Relaxed point defects in Ba2BiRuO6 (P63/mmc)

Each is one defect in a periodic cell, named by the atoms that it adds and removes. Nearby atoms may have rearranged, and its site needn't be the most stable one. Unless it was free, the lattice is the bulk crystal's, which may come from another functional.

One Ru vacancy (Ba32Bi16O96Ru15, net moment 2 μB), relaxed in r2SCAN:
159
Lattice="6.0744 -10.5207 0 -6.0744 -10.5207 0 0 -21.0415 -20.1412" pbc="T T T"
Ba 0 -21.074 -19.831
O 0 -36.584 -19.652
O -2.872 -31.269 -19.603
O 2.872 -31.269 -19.603
O 0 -25.949 -19.539
Bi 0 -28.022 -18.974
Bi 0 -38.515 -18.889
Bi -2.982 -33.287 -18.873
Bi 2.982 -33.287 -18.873
O 0 -19.244 -17.903
O 0 -30.395 -17.799
O -3.127 -24.969 -17.847
O 3.127 -24.969 -17.847
O -1.848 -27.469 -17.511
O 1.848 -27.469 -17.511
O -1.642 -22.192 -17.535
O 1.642 -22.192 -17.535
O -1.394 -32.809 -17.372
O 1.394 -32.809 -17.372
O -4.6 -27.371 -17.395
O 4.6 -27.371 -17.395
Ba 0 -35.184 -17.207
Ba 0 -24.292 -17.186
Ba -3.334 -29.954 -17.147
Ba 3.334 -29.954 -17.147
Ru -3.08 -26.403 -16.568
Ru 3.08 -26.403 -16.568
Ru 0 -31.726 -16.517
O -1.721 -25.575 -15.391
O 1.721 -25.575 -15.391
O -1.325 -30.815 -15.318
O 1.325 -30.815 -15.318
O -4.377 -25.521 -15.268
O 4.377 -25.521 -15.268
Ba 0 -27.981 -15.188
O -3.069 -27.801 -15.069
O 3.069 -27.801 -15.069
Ba -2.897 -22.61 -15.089
Ba 2.897 -22.61 -15.089
Ba 0 -17.632 -15.095
O -1.446 -20.205 -14.958
O 1.446 -20.205 -14.958
O 0 -33.078 -14.944
O 0 -22.668 -14.821
Ru -3.035 -26.172 -13.856
Ru 3.035 -26.172 -13.856
Ru 0 -20.983 -13.933
Ru 0 -31.416 -13.822
O 0 -29.619 -13.119
O -2.984 -24.414 -13.106
O 2.984 -24.414 -13.106
Ba 0 -14.007 -12.992
Ba 0 -24.439 -12.859
Ba -2.948 -19.275 -12.922
Ba 2.948 -19.275 -12.922
O 0 -19.184 -12.885
O -1.631 -26.839 -12.796
O 1.631 -26.839 -12.796
O -4.697 -21.499 -12.692
O 4.697 -21.499 -12.692
O -1.685 -16.316 -12.735
O 1.685 -16.316 -12.735
O -1.397 -21.674 -12.621
O 1.397 -21.674 -12.621
Bi 0 -28.143 -11.303
Bi -3.016 -22.864 -11.318
Bi 3.016 -22.864 -11.318
Bi 0 -17.629 -11.314
O -1.478 -13.716 -10.562
O 1.478 -13.716 -10.562
O -1.511 -24.155 -10.471
O 1.511 -24.155 -10.471
O -4.547 -18.879 -10.461
O 4.547 -18.879 -10.461
Ba 0 -21.062 -10.359
O -1.569 -18.816 -10.433
O 1.569 -18.816 -10.433
Ba 0 -31.611 -10.2
Ba -3.052 -26.374 -10.199
Ba 3.052 -26.374 -10.199
O 0 -26.674 -9.455
O -3.067 -21.424 -9.466
O 3.067 -21.424 -9.466
O 0 -16.149 -9.392
Bi 0 -14.089 -8.996
Bi 0 -24.607 -8.914
Bi -3.042 -19.364 -8.897
Bi 3.042 -19.364 -8.897
O 0 -22.222 -7.603
O -3.069 -16.958 -7.608
O 3.069 -16.958 -7.608
O 0 -11.681 -7.557
O -1.622 -25.099 -7.151
O 1.622 -25.099 -7.151
O -1.401 -19.846 -7.152
O 1.401 -19.846 -7.152
O -1.68 -14.564 -7.198
O 1.68 -14.564 -7.198
Ba 0 -27.927 -7.075
Ba -3.023 -22.678 -7.07
Ba 3.023 -22.678 -7.07
O -4.687 -19.826 -7.114
O 4.687 -19.826 -7.114
Ba 0 -17.434 -7.088
Ru -3.037 -15.577 -6.36
Ru 3.037 -15.577 -6.36
Ru 0 -20.858 -6.345
Ru 0 -10.318 -6.307
O -1.34 -21.781 -5.078
O 1.34 -21.781 -5.078
O -1.689 -16.492 -5.107
O 1.689 -16.492 -5.107
Ba 0 -14.032 -5.051
Ba 0 -24.56 -4.996
Ba -3.008 -19.33 -4.983
Ba 3.008 -19.33 -4.983
O -4.36 -16.499 -5.048
O 4.36 -16.499 -5.048
O -1.335 -11.246 -5.031
O 1.335 -11.246 -5.031
O -3.018 -14.214 -4.752
O 3.018 -14.214 -4.752
O 0 -19.489 -4.737
O 0 -8.969 -4.673
Ru 0 -21.166 -3.617
Ru -3.008 -15.893 -3.649
Ru 3.008 -15.893 -3.649
Ru 0 -10.639 -3.6
O 0 -22.944 -2.89
O -2.957 -17.658 -2.901
O 2.957 -17.658 -2.901
O 0 -12.444 -2.859
Ba 0 -17.629 -2.753
Ba -3.08 -12.336 -2.758
Ba 3.08 -12.336 -2.758
Ba 0 -7.018 -2.773
O -1.397 -20.563 -2.498
O 1.397 -20.563 -2.498
O -4.373 -15.26 -2.486
O -1.574 -15.278 -2.511
O 1.574 -15.278 -2.511
O 4.373 -15.26 -2.486
O -1.398 -10.066 -2.433
O 1.398 -10.066 -2.433
Bi 0 -14.057 -1.257
Bi -3.024 -8.757 -1.143
Bi 3.024 -8.757 -1.143
Bi 0 -3.481 -1.102
O -1.45 -7.482 -0.415
O 1.45 -7.482 -0.415
O -1.472 -18.064 -0.156
O 1.472 -18.064 -0.156
O -1.6 -12.961 -0.227
O 1.6 -12.961 -0.227
O -4.495 -12.817 -0.201
O 4.495 -12.817 -0.201
Ba -3.034 -15.779 -0.032
Ba 3.034 -15.779 -0.032
Ba 0 -10.585 -0.028

One O vacancy (Ba32Bi16O95Ru16), relaxed in r2SCAN:
159
Lattice="6.0744 -10.5207 0 -6.0744 -10.5207 0 0 -21.0415 -20.1412" pbc="T T T"
Ba -2.969 -36.779 -20.062
Ba -6.009 -31.498 -20.08
Ba -2.94 -26.366 -20.078
O 0.472 -36.598 -19.772
O -2.545 -31.379 -19.826
O 1.983 -28.653 -19.799
O -0.998 -23.382 -19.786
O -1.074 -34.056 -19.718
O 3.397 -31.313 -19.663
O -4.107 -28.812 -19.749
O 0.369 -26.012 -19.62
Bi -2.927 -33.311 -18.965
Bi 0.118 -38.569 -18.941
Bi 3.158 -33.311 -18.934
Bi 0.106 -28.047 -18.95
O -0.163 -30.269 -17.776
O -3.182 -24.997 -17.658
O 2.856 -24.906 -17.587
O -0.235 -19.613 -17.587
O 1.205 -32.635 -17.54
O 4.254 -27.277 -17.465
O 1.193 -21.967 -17.491
O -1.845 -27.394 -17.422
Ba -0.004 -35.125 -17.297
Ba -3.043 -29.886 -17.326
Ba 3.028 -29.818 -17.306
Ba -0.004 -24.532 -17.284
O -1.593 -32.618 -17.197
O 1.475 -27.324 -17.161
O -4.627 -27.346 -17.148
O -1.591 -22.033 -17.138
Ru -0.067 -31.667 -16.53
Ru -3.116 -26.41 -16.424
Ru 2.966 -26.381 -16.42
Ru -0.085 -21.088 -16.417
O 1.34 -30.775 -15.377
O -1.704 -25.534 -15.272
O 1.331 -20.219 -15.267
O -1.336 -30.735 -15.19
O 4.383 -25.541 -15.228
Ba -0.086 -27.966 -15.111
O -4.38 -25.467 -15.077
O 1.701 -25.478 -15.055
Ba 2.994 -22.755 -15.079
Ba -3.127 -22.702 -15.079
Ba -0.072 -17.545 -15.075
O 0.055 -33.082 -15.012
O 0.033 -22.534 -14.95
O -1.329 -20.214 -15.001
O -3.057 -27.799 -14.886
O 3.047 -27.819 -14.927
Ru 0.073 -31.415 -13.859
Ru 3.089 -26.185 -13.727
Ru -2.991 -26.138 -13.729
Ru 0.099 -20.91 -13.712
O 0.103 -29.677 -13.056
Ba 0.013 -24.461 -13.047
O -2.846 -24.38 -12.971
Ba 3.107 -19.269 -13.046
Ba 0.003 -13.973 -13.044
O 3.24 -24.462 -12.933
Ba -3.018 -19.181 -12.896
O 0.263 -19.197 -12.875
O -1.497 -26.788 -12.761
O 1.641 -21.604 -12.844
O -4.51 -21.502 -12.841
O -1.243 -32.107 -12.717
O -1.537 -16.391 -12.696
O 1.747 -26.819 -12.57
O -1.14 -21.589 -12.486
O 1.793 -16.212 -12.504
Bi -0.072 -28.061 -11.302
Bi -3.101 -22.862 -11.198
Bi 2.932 -22.823 -11.206
Bi -0.014 -17.527 -11.178
O 1.157 -23.882 -10.702
O 1.081 -13.222 -10.679
O 4.313 -18.773 -10.597
O -4.459 -18.745 -10.547
Ba 0.052 -31.517 -10.358
O -1.626 -18.693 -10.37
Ba -3.083 -15.893 -10.093
Ba -0.091 -20.963 -9.95
Ba 2.92 -15.896 -9.928
O -1.954 -24.099 -9.825
O 4.07 -24.106 -9.82
O 1.404 -18.5 -9.726
O 2.515 -21.332 -9.608
O -0.204 -15.961 -9.595
O -0.078 -26.653 -9.546
O -3.215 -21.382 -9.463
Bi -0.04 -24.598 -8.905
Bi -3.231 -19.333 -8.883
Bi -0.146 -13.918 -8.87
Bi 3.083 -19.417 -8.838
O -0.728 -11.53 -8.073
O -5.411 -19.691 -7.938
O 0.005 -22.379 -7.554
O -2.837 -17.079 -7.574
O 3.304 -17.216 -7.519
O 1.895 -14.814 -7.441
O 1.758 -25.288 -7.306
O -1.313 -19.967 -7.292
Ba -0.016 -17.477 -7.253
Ba 2.94 -22.821 -7.207
Ba 0.032 -27.82 -7.078
O -1.415 -25.312 -7.087
Ba -2.86 -22.879 -7.138
O 1.48 -19.982 -7.146
O -1.489 -14.671 -7.071
Ru -0.255 -10.312 -6.715
Ru 0.02 -20.922 -6.351
Ru 3.13 -15.73 -6.36
Ru -2.946 -15.674 -6.342
O -1.283 -11.356 -5.328
O -1.349 -21.814 -5.158
O -4.332 -16.597 -5.172
O 1.712 -16.589 -5.232
O 0.133 -9.038 -5.164
O 1.328 -21.835 -5.019
Ba -3.039 -19.445 -4.965
Ba 2.944 -19.251 -4.975
O -1.664 -16.534 -5.004
Ba 0.054 -14.014 -4.971
Ba 0.096 -24.619 -4.948
O 4.379 -16.611 -4.93
O 3.039 -14.278 -4.915
O 1.494 -11.467 -4.853
O -0.006 -19.519 -4.834
O -3.091 -14.268 -4.8
Ru 0.018 -10.643 -3.878
Ru 2.934 -15.882 -3.664
Ru -0.058 -21.177 -3.649
Ru -3.102 -15.934 -3.64
Ba -0.088 -17.559 -2.954
Ba -3.008 -12.226 -2.985
O -1.556 -9.785 -3.003
Ba 0.006 -7.228 -3.018
O -0.155 -22.908 -2.868
O -3.123 -17.71 -2.919
Ba 3.048 -12.369 -2.929
O 2.721 -17.565 -2.805
O 1.383 -15.166 -2.824
O -0.276 -12.238 -2.83
O -1.567 -20.53 -2.694
O -4.642 -15.406 -2.678
O 1.194 -9.83 -2.628
O 1.237 -20.529 -2.461
O -1.836 -15.292 -2.42
O 4.138 -15.167 -2.44
Bi 0.11 -14.012 -1.163
Bi -2.881 -8.771 -1.212
Bi 3.143 -8.762 -1.153
Bi 0.135 -3.511 -1.131
O -1.109 -18.316 -0.584
O -4.085 -13.092 -0.648
O 1.866 -12.91 -0.586
O -1.127 -7.662 -0.624
Ba 0.123 -10.576 -0.079

One interstitial He atom (Ba32Bi16HeO96Ru16), relaxed in r2SCAN with the lattice free:
161
Lattice="-6.0446 -10.3825 0.0122 0 20.765 -0.0245 0 -10.3591 -20.388" pbc="T T T"
O -3.022 -9.924 -19.727
O -6.028 -4.711 -19.728
O -0.017 -4.711 -19.728
O -3.022 0.52 -19.712
Bi -0.031 3.609 -19.251
Bi -6.014 -17.156 -19.226
Bi -3.022 -11.985 -19.207
Bi -3.022 -1.552 -19.219
He -3.022 3.182 -19.142
O -3.022 -3.905 -17.871
O -3.022 6.425 -17.872
O -0.027 11.645 -17.87
O -6.017 -9.12 -17.845
O -4.647 -11.513 -17.491
O -4.414 -6.303 -17.548
O -1.63 -6.303 -17.548
O -4.655 -1.114 -17.499
O -1.39 -1.114 -17.499
O -1.398 9.252 -17.516
O -4.445 4.074 -17.429
O -1.599 4.074 -17.429
Ba -6.025 -13.923 -17.316
Ba -3.022 -8.718 -17.34
Ba -0.019 6.842 -17.34
Ba -3.022 1.6 -17.215
Ru -3.022 -5.333 -16.678
Ru -0.013 10.235 -16.658
Ru -6.032 -10.53 -16.633
Ru -3.022 5.04 -16.626
O -4.698 -9.656 -15.35
O -1.347 -9.656 -15.35
O -4.358 -4.462 -15.387
O -1.687 -4.462 -15.387
O -4.713 0.724 -15.355
O -1.331 0.724 -15.355
O -4.363 -14.83 -15.319
Ba -3.022 -12.103 -15.272
Ba -6.023 -6.902 -15.285
Ba -0.022 -6.902 -15.285
Ba -3.022 -1.752 -15.303
O -1.682 5.935 -15.343
O -6.039 -11.944 -15.078
O -3.022 -6.75 -15.128
O -3.022 3.63 -15.061
O -0.006 8.821 -15.103
Ru -3.022 -5.114 -13.951
Ru -6.041 -10.303 -13.914
Ru -3.022 5.28 -13.918
Ru -0.003 10.462 -13.939
O -3.022 -3.351 -13.19
O -6.044 1.851 -13.183
O -0.001 1.851 -13.183
O -3.022 7.054 -13.175
Ba -6.036 -13.835 -13.051
Ba -3.022 -8.641 -13.066
Ba -0.009 6.93 -13.076
Ba -3.022 1.739 -13.049
O -4.665 -10.945 -12.797
O -4.397 -5.769 -12.84
O -1.647 -5.769 -12.84
O -4.678 -0.568 -12.804
O -1.366 -0.568 -12.804
O -4.394 4.637 -12.789
O -1.651 4.637 -12.789
O -1.379 9.821 -12.821
Bi -3.022 -1.851 -11.401
Bi 0 3.347 -11.405
Bi -3.022 8.543 -11.406
Bi 0 13.729 -11.417
O -4.5 -8.322 -10.613
O -4.562 -3.139 -10.624
O -1.483 -3.139 -10.624
O -4.507 2.066 -10.62
O -1.538 2.066 -10.62
O -4.566 7.262 -10.629
O -1.479 7.262 -10.629
O -1.545 12.443 -10.637
Ba -6.04 -10.491 -10.266
Ba -3.022 -5.306 -10.293
Ba -3.022 5.09 -10.279
Ba -0.005 10.274 -10.29
O -3.022 -0.442 -9.541
O -6.037 4.751 -9.54
O -0.008 4.751 -9.54
O -3.022 9.942 -9.531
Bi -3.022 -8.753 -9.013
Bi -6.043 -3.563 -9.021
Bi -0.002 -3.563 -9.021
Bi -3.022 1.626 -9.021
O -3.022 -6.42 -7.702
O -6.04 -1.24 -7.675
O -0.005 -1.24 -7.675
O -3.022 3.944 -7.674
O -4.665 -9.233 -7.301
O -4.412 -4.037 -7.32
O -1.633 -4.037 -7.32
O -4.645 1.141 -7.305
O -1.4 1.141 -7.305
O -4.413 6.332 -7.314
O -1.632 6.332 -7.314
O -1.38 11.532 -7.325
Ba -6.034 3.555 -7.156
Ba -0.01 3.555 -7.156
Ba -3.022 8.74 -7.156
Ba -3.022 -1.629 -7.144
Ru -3.022 -5.021 -6.476
Ru -6.042 0.165 -6.455
Ru -0.003 0.165 -6.455
Ru -3.022 5.355 -6.457
O -4.364 -5.901 -5.198
O -4.705 -0.715 -5.168
O -1.339 -0.715 -5.168
O -4.361 4.477 -5.176
O -1.684 4.477 -5.176
O -4.704 9.671 -5.192
O -1.341 9.671 -5.192
O -1.68 14.864 -5.222
Ba -6.04 -3.455 -5.103
Ba -3.022 1.738 -5.1
Ba -3.022 12.108 -5.131
Ba -0.004 17.31 -5.128
O -3.022 -3.608 -4.922
O -6.043 1.574 -4.9
O -0.002 1.574 -4.9
O -3.022 6.765 -4.904
Ru -3.022 -5.252 -3.773
Ru -0.005 10.317 -3.752
Ru -6.04 -10.448 -3.727
Ru -3.022 5.127 -3.739
O -3.022 3.356 -2.983
O -6.034 8.544 -3.002
O -0.011 8.544 -3.002
O -3.022 13.738 -3.048
Ba -3.022 -1.716 -2.885
Ba -6.034 3.477 -2.894
Ba -0.011 3.477 -2.894
Ba -3.022 8.663 -2.885
O -4.393 -4.591 -2.655
O -1.652 16.174 -2.679
O -4.68 0.579 -2.613
O -1.364 0.579 -2.613
O -4.394 5.775 -2.622
O -1.651 5.775 -2.622
O -4.659 10.962 -2.64
O -1.385 10.962 -2.64
Bi -3.022 12.281 -1.259
Bi -3.022 1.862 -1.198
Bi -6.025 7.065 -1.218
Bi -0.02 7.065 -1.218
O -1.446 13.593 -0.567
O -4.599 -7.172 -0.543
O -4.5 -2.056 -0.432
O -1.545 -2.056 -0.432
O -4.557 3.132 -0.395
O -1.488 3.132 -0.395
O -4.505 8.36 -0.439
O -1.539 8.36 -0.439
Ba -3.022 -4.992 -0.218
Ba -6.04 0.133 -0.081
Ba -0.005 0.133 -0.081
Ba -3.022 5.306 -0.036
